Relaxed structures: monolayer GeS on VS2

The learned potential PET-MAD placed the sheet on the contact. DFT then relaxed the sheet and the contact's outer planes.

The sheet on a slab of the contact (Ge14S66V26), relaxed in r2SCAN+rVV10:
106
Lattice="-7.065 4.6067 0 -10.5975 -9.2134 0 0 0 28.6692" pbc="T T F"
S -14.22 -6.024 7.132
S -10.96 -5.67 7.132
S -7.699 -5.315 7.132
S -16.123 -3.544 7.132
S -12.862 -3.189 7.132
S -9.601 -2.835 7.132
S -6.34 -2.481 7.132
S -3.08 -2.126 7.132
S -11.503 -0.354 7.132
S -8.242 0 7.132
S -4.982 0.354 7.132
S -1.721 0.709 7.132
S -6.884 2.835 7.132
V -10.779 -7.442 8.59
V -15.942 -5.315 8.59
V -12.681 -4.961 8.59
V -9.42 -4.607 8.59
V -6.159 -4.252 8.59
V -14.583 -2.481 8.59
V -11.322 -2.126 8.59
V -8.061 -1.772 8.59
V -4.801 -1.417 8.59
V -1.54 -1.063 8.59
V -9.963 0.709 8.59
V -6.703 1.063 8.59
V -3.442 1.417 8.59
S -12.5 -6.733 10.035
S -9.239 -6.378 10.035
S -14.402 -4.252 10.035
S -11.141 -3.898 10.035
S -7.88 -3.544 10.035
S -4.619 -3.189 10.035
S -13.043 -1.417 10.035
S -9.782 -1.063 10.035
S -6.522 -0.709 10.035
S -3.261 -0.354 10.035
S 0 0 10.035
S -8.424 1.772 10.035
S -5.163 2.126 10.035
S -14.246 -6.108 13.034
S -11.025 -5.762 12.998
S -7.672 -5.38 13.025
S -16.109 -3.547 13.046
S -12.824 -3.261 13.028
S -9.593 -2.971 12.974
S -6.369 -2.596 12.98
S -3.052 -2.138 13.016
S -11.424 -0.427 12.982
S -8.238 -0.095 13.03
S -5.024 0.234 12.98
S -1.743 0.638 13.023
S -6.804 2.788 12.994
V -15.833 -5.204 14.443
V -12.868 -5.045 14.449
V -5.94 -4.404 14.416
V -9.859 0.821 14.39
V -6.744 0.925 14.441
V -8.331 3.488 14.438
V -10.97 -7.47 14.508
V -9.578 -4.826 14.493
V -14.416 -2.444 14.453
V -11.127 -2.228 14.481
V -8.151 -2.072 14.486
V -5.051 -1.549 14.474
V -3.595 1.109 14.51
S -12.572 -6.864 15.935
S -9.248 -6.521 15.919
S -11.159 -4.019 15.922
S -7.873 -3.731 15.891
S -4.585 -3.305 15.904
S -12.956 -1.514 15.944
S -9.745 -1.169 15.898
S -6.596 -0.854 15.937
S -3.297 -0.527 15.894
S -8.402 1.696 15.915
S -5.189 2.021 15.857
S -14.395 -4.322 15.975
S -7.034 4.519 15.955
Ge -10.899 -7.022 18.918
Ge -10.904 -2.454 18.904
Ge -7.381 -2.465 18.898
Ge -14.439 -2.428 18.925
Ge -3.843 -2.433 18.912
Ge -7.364 2.199 18.912
Ge -3.835 2.199 18.901
S -9.146 -4.074 19.218
S -5.605 -4.063 19.207
S -16.207 -4.034 19.225
S -12.678 -4.049 19.228
S -9.128 0.571 19.192
S -5.597 0.576 19.171
S -2.072 0.575 19.182
S -14.441 -6.33 21.225
S -10.909 -6.337 21.238
S -7.368 -6.334 21.242
S -10.896 -1.722 21.214
S -7.366 -1.722 21.207
S -3.839 -1.719 21.229
S -7.374 2.89 21.234
Ge -16.204 -4.719 21.535
Ge -12.675 -4.726 21.537
Ge -9.139 -4.731 21.533
Ge -5.598 -4.726 21.521
Ge -9.131 -0.113 21.503
Ge -5.607 -0.11 21.489
Ge -2.077 -0.107 21.501
